Relaxed surfaces of TiSiGe (Cmcm)

Miller indices refer to the conventional cell with roughly a = 3.7 Å, b = 14.0 Å, c = 3.6 Å. A slab's termination, or an adsorbate's site, needn't be the most stable one. Unless it was free, the lattice is the bulk crystal's, which may come from another functional.

A (021) slab (10 Ge, 10 Si and 10 Ti atoms), relaxed in r2SCAN:
30
Lattice="3.6022 0 0 1.8011 7.843 0 0 0 29.9051" pbc="T T F"
Ge 3.602 1.847 7.42
Si 3.602 5.236 7.478
Ti 1.801 6.907 8.45
Ti 1.801 3.722 8.767
Ge 1.801 1.031 9.021
Si 3.602 5.497 9.762
Si 3.602 3.25 10.556
Ge 3.602 0.163 10.845
Ti 1.801 5.273 11.624
Ti 1.801 1.949 11.924
Ge 3.602 7.153 12.489
Si 3.602 3.846 12.879
Si 3.602 1.667 13.8
Ge 1.801 6.287 14.14
Ti 1.801 3.608 14.797
Ti 1.801 0.282 15.108
Ge 3.602 5.446 15.766
Si 3.602 2.223 16.105
Si 3.602 0.044 17.026
Ge 1.801 4.58 17.416
Ti 1.801 1.941 17.981
Ti 3.602 6.46 18.281
Ge 3.602 3.727 19.06
Si 3.602 0.64 19.349
Si 1.801 6.235 20.143
Ge 1.801 2.859 20.884
Ti 1.801 0.168 21.139
Ti 3.602 4.826 21.455
Si 1.801 6.497 22.427
Ge 3.602 2.043 22.485

A (131) slab (10 Ge, 10 Si and 10 Ti atoms), relaxed in r2SCAN:
30
Lattice="5.1178 0 0 1.3148 7.939 0 0 0 24.0399" pbc="T T F"
Ge 0.574 0.883 7.266
Ge 3.143 0.899 7.288
Si 3.192 5.726 7.262
Ti 4.378 3.335 7.639
Si 1.832 3.852 7.602
Ti 5.744 6.283 7.787
Si 5.727 4.514 9.617
Ti 1.858 2.094 9.697
Ge 1.888 7.63 9.676
Ge 4.432 7.605 9.674
Ti 3.135 5.113 9.903
Si 4.42 2.557 10
Si 3.135 3.353 11.847
Ti 4.404 0.84 11.904
Ge 1.865 6.327 12.009
Ge 4.426 6.357 12.031
Ti 5.69 3.905 12.136
Si 1.842 1.391 12.193
Si 0.556 2.187 14.04
Ti 3.157 7.57 14.137
Ti 3.118 2.65 14.343
Si 4.367 0.231 14.422
Ge 1.86 5.078 14.366
Ge 4.403 5.054 14.364
Ti 5.666 6.4 16.253
Si 3.144 0.892 16.438
Ti 0.598 1.41 16.401
Ge 1.833 3.846 16.752
Ge 4.402 3.861 16.774
Si 3.1 6.957 16.778

A (041) slab (10 Ge, 10 Si and 10 Ti atoms), relaxed in r2SCAN:
30
Lattice="3.6022 0 0 1.8011 10.058 0 0 0 27.1097" pbc="T T F"
Si 3.603 3.769 7.533
Ge 3.603 9.506 7.936
Ti 1.802 2.009 8.339
Ge 1.802 7.854 8.768
Ti 1.801 5.044 9.016
Si 3.603 0.848 9.737
Si 3.603 3.294 9.809
Ge 3.603 6.649 10.318
Ti 3.603 9.285 10.707
Ti 1.801 2.48 11.461
Ge 1.801 5.29 11.654
Si 3.602 0.699 12.154
Si 1.802 8.373 12.361
Ge 3.602 3.959 12.944
Ti 3.603 6.676 13.224
Ti 3.602 9.903 13.886
Ge 1.801 2.562 14.166
Si 1.8 8.206 14.749
Si 1.801 5.822 14.955
Ge 3.602 1.231 15.456
Ti 3.602 4.041 15.649
Ti 3.601 7.294 16.403
Ge 3.602 9.93 16.792
Si 1.801 3.227 17.3
Si 1.8 5.673 17.373
Ti 3.602 1.477 18.094
Ge 1.8 8.725 18.342
Ti 3.601 4.512 18.77
Ge 3.601 7.073 19.173
Si 1.8 2.752 19.576

A (010) slab (4 Ge, 4 Si and 4 Ti atoms), relaxed in r2SCAN with the first 4 atoms held:
12
Lattice="3.6022 0 0 0 3.6355 0 0 0 26.529" pbc="T T F"
Si 0 2.727 11.591
Ti 1.801 0.909 12.229
Ge 0 0.909 14.3
Ge 1.801 2.727 14.303
Ge 0 2.727 6.958
Ge 1.801 0.909 7.55
Ti 1.801 2.727 9.536
Si 0 0.909 9.991
Ti 0 2.727 16.367
Si 1.801 0.909 17.089
Si 1.801 2.727 18.824
Ti 0 0.909 18.949

A (151) slab (24 Ge, 24 Si and 24 Ti atoms), relaxed in r2SCAN:
72
Lattice="9.5241 0 0 1.3118 10.1513 0 0 0 25.998" pbc="T T F"
Ge 1.984 1.639 7.299
Ge 2.889 9.365 7.328
Si 4.203 0.183 8.146
Ti 4.174 2.781 8.113
Ti 4.828 7.846 8.093
Si 4.896 5.242 8.172
Si 7.263 8.756 8.223
Si 6.638 3.669 8.256
Ti 6.686 1.069 8.859
Ti 7.336 6.144 8.897
Ge 10.339 9.62 8.92
Ge 9.399 2.03 8.973
Ge 9.691 4.568 8.993
Ge 10.024 7.087 9.029
Ti 2.037 0.446 9.84
Ti 2.671 5.513 9.76
Si 2.665 2.942 10.085
Si 3.319 7.997 10.084
Si 4.518 1.38 10.278
Si 5.171 6.453 10.283
Ti 6.019 8.953 10.644
Ti 5.377 3.877 10.657
Ge 7.631 2.263 11.033
Ge 8.293 7.345 11.038
Ge 7.994 4.789 11.055
Ge 8.628 9.875 11.055
Ti 0.589 3.203 11.6
Ti 1.246 8.289 11.597
Si 0.702 0.61 12.01
Si 1.359 5.698 11.984
Si 3.176 4.15 12.099
Si 3.836 9.212 12.111
Ti 3.333 1.554 12.56
Ti 3.972 6.634 12.55
Ge 5.887 2.496 13.015
Ge 6.186 5.036 12.984
Ge 6.541 7.57 13.014
Ge 6.84 10.109 12.983
Ti 8.083 0.9 13.438
Ti 8.755 5.972 13.448
Si 8.892 3.393 13.887
Si 9.551 8.456 13.899
Si 1.189 1.844 13.988
Si 1.844 6.908 14.014
Ti 1.957 4.317 14.401
Ti 2.614 9.403 14.398
Ge 4.099 2.73 14.943
Ge 4.733 7.817 14.943
Ge 3.785 0.192 14.965
Ge 4.434 5.261 14.96
Ti 7.351 8.729 15.341
Ti 6.709 3.653 15.354
Si 6.898 1.074 15.72
Si 7.557 6.152 15.715
Si 9.409 4.609 15.914
Si 10.063 9.664 15.913
Ti 9.379 2.008 16.158
Ti 10.057 7.093 16.238
Ge 2.017 0.424 17.025
Ge 2.703 5.519 16.969
Ge 3.037 8.038 17.005
Ti 4.729 1.386 17.139
Ge 2.388 2.986 17.078
Ti 5.392 6.461 17.101
Si 6.09 8.937 17.742
Si 5.465 3.85 17.775
Si 7.832 7.364 17.826
Si 7.213 2.272 17.852
Ti 7.9 4.759 17.905
Ti 8.553 9.825 17.885
Ge 9.431 0.816 18.699
Ge 9.838 3.241 18.67

A (111) slab (20 Ge, 20 Si and 20 Ti atoms), relaxed in r2SCAN:
60
Lattice="5.1178 0 0 -2.5354 14.1327 0 0 0 27.2832" pbc="T T F"
Ge 3.487 2.275 7.062
Ge 0.698 3.273 7.422
Si 4.451 0.071 8.115
Si 3.208 7.146 8.084
Ti 1.817 0.763 8.431
Ti 0.63 7.695 8.45
Si 1.885 5.443 8.955
Si 0.519 12.541 8.952
Ti -0.671 4.89 9.112
Ti -2.02 12.065 9.176
Ge -0.694 9.741 9.47
Ge 1.879 9.725 9.573
Ge 3.155 2.614 9.777
Ge 0.586 2.563 9.889
Si 0.647 6.693 10.695
Si -0.656 13.784 10.715
Ti 4.407 0.305 10.811
Ti 3.165 7.345 10.777
Ti 1.865 4.399 11.513
Ti 0.588 11.501 11.501
Si -0.693 5.012 11.66
Si -1.975 12.084 11.669
Ge -0.689 9.233 12.208
Ge 1.867 9.211 12.25
Ge 3.142 2.12 12.426
Ge 0.581 2.132 12.477
Si 3.127 6.324 13.16
Si 1.865 13.397 13.189
Ti 0.563 6.931 13.262
Ti -0.7 14.006 13.295
Ti -0.704 3.959 14.021
Ti 3.141 11.016 13.988
Si 1.849 4.566 14.123
Si 0.576 11.625 14.094
Ge -0.722 8.758 14.806
Ge 1.835 8.77 14.857
Ge 3.109 1.678 15.033
Ge 0.548 1.656 15.075
Si 0.552 5.878 15.623
Si -0.701 12.939 15.614
Ti 3.111 6.491 15.77
Ti 1.853 13.521 15.782
Ti 1.812 3.545 16.507
Ti 0.57 10.584 16.472
Si 4.33 4.197 16.588
Si 3.097 11.238 16.569
Ge -0.728 8.326 17.394
Ge 1.822 8.276 17.506
Ge 3.097 1.164 17.71
Ge 0.553 1.148 17.813
Ti -0.656 12.957 18.107
Ti 0.53 6 18.171
Si 3.092 5.447 18.328
Si 1.922 12.481 18.331
Ti 4.346 3.195 18.834
Ti 3.16 10.127 18.852
Si 1.769 3.743 19.199
Si 0.525 10.819 19.169
Ge -0.839 7.617 19.861
Ge 1.489 8.615 20.221

A (130) slab (10 Ge, 10 Si and 10 Ti atoms), relaxed in r2SCAN:
30
Lattice="3.6355 0 0 0 8.8029 0 0 0 27.4988" pbc="T T F"
Ge 0.909 0.621 7.054
Si 0.909 6.137 7.524
Ti 0.909 3.409 7.736
Ge 2.727 1.618 8.535
Si 2.727 5.052 8.517
Ti 2.727 7.753 8.678
Ge 0.909 2.731 10.183
Ti 0.909 5.56 10.375
Si 0.909 8.402 10.385
Si 2.727 7.179 11.354
Ti 2.727 1.151 11.496
Ge 2.727 3.891 11.579
Ge 0.909 4.982 13.043
Ti 0.909 7.74 13.17
Si 0.909 1.753 13.282
Si 2.727 0.54 14.217
Ti 2.727 3.356 14.329
Ge 2.727 6.114 14.456
Ge 0.909 7.206 15.92
Ti 0.909 1.142 16.003
Si 0.909 3.917 16.145
Si 2.727 2.694 17.114
Ti 2.727 5.536 17.124
Ge 2.727 8.366 17.315
Ti 0.909 3.344 18.821
Ge 0.909 0.676 18.964
Si 0.909 6.044 18.982
Ti 2.727 7.687 19.762
Si 2.727 4.959 19.975
Ge 2.727 1.672 20.445

A (150) slab (10 Ge, 10 Si and 10 Ti atoms), relaxed in r2SCAN:
30
Lattice="3.6355 0 0 0 11.3751 0 0 0 24.714" pbc="T T F"
Si 0.909 7.564 7.265
Ge 2.727 0.464 7.406
Ge 0.909 2.137 8.098
Ti 2.727 9.332 8.078
Ti 0.909 4.928 8.179
Si 2.727 6.711 8.487
Si 0.909 10.546 9.382
Ge 2.727 3.485 9.52
Ti 2.727 0.901 10.172
Ti 0.909 7.67 10.181
Ge 0.909 4.927 10.747
Si 2.727 9.536 10.688
Si 0.909 1.942 11.747
Ge 2.727 6.433 11.796
Ti 0.909 10.544 12.297
Ti 2.727 3.746 12.417
Ge 0.909 7.857 12.918
Si 2.727 0.973 12.967
Si 0.909 4.755 14.026
Ge 2.727 9.363 13.967
Ti 0.909 2.014 14.542
Ti 2.727 6.621 14.533
Ge 0.909 10.806 15.194
Si 2.727 3.744 15.332
Si 0.909 7.58 16.227
Ti 2.727 9.362 16.535
Ge 2.727 0.778 16.616
Ti 0.909 4.959 16.636
Ge 0.909 2.451 17.308
Si 2.727 6.726 17.449
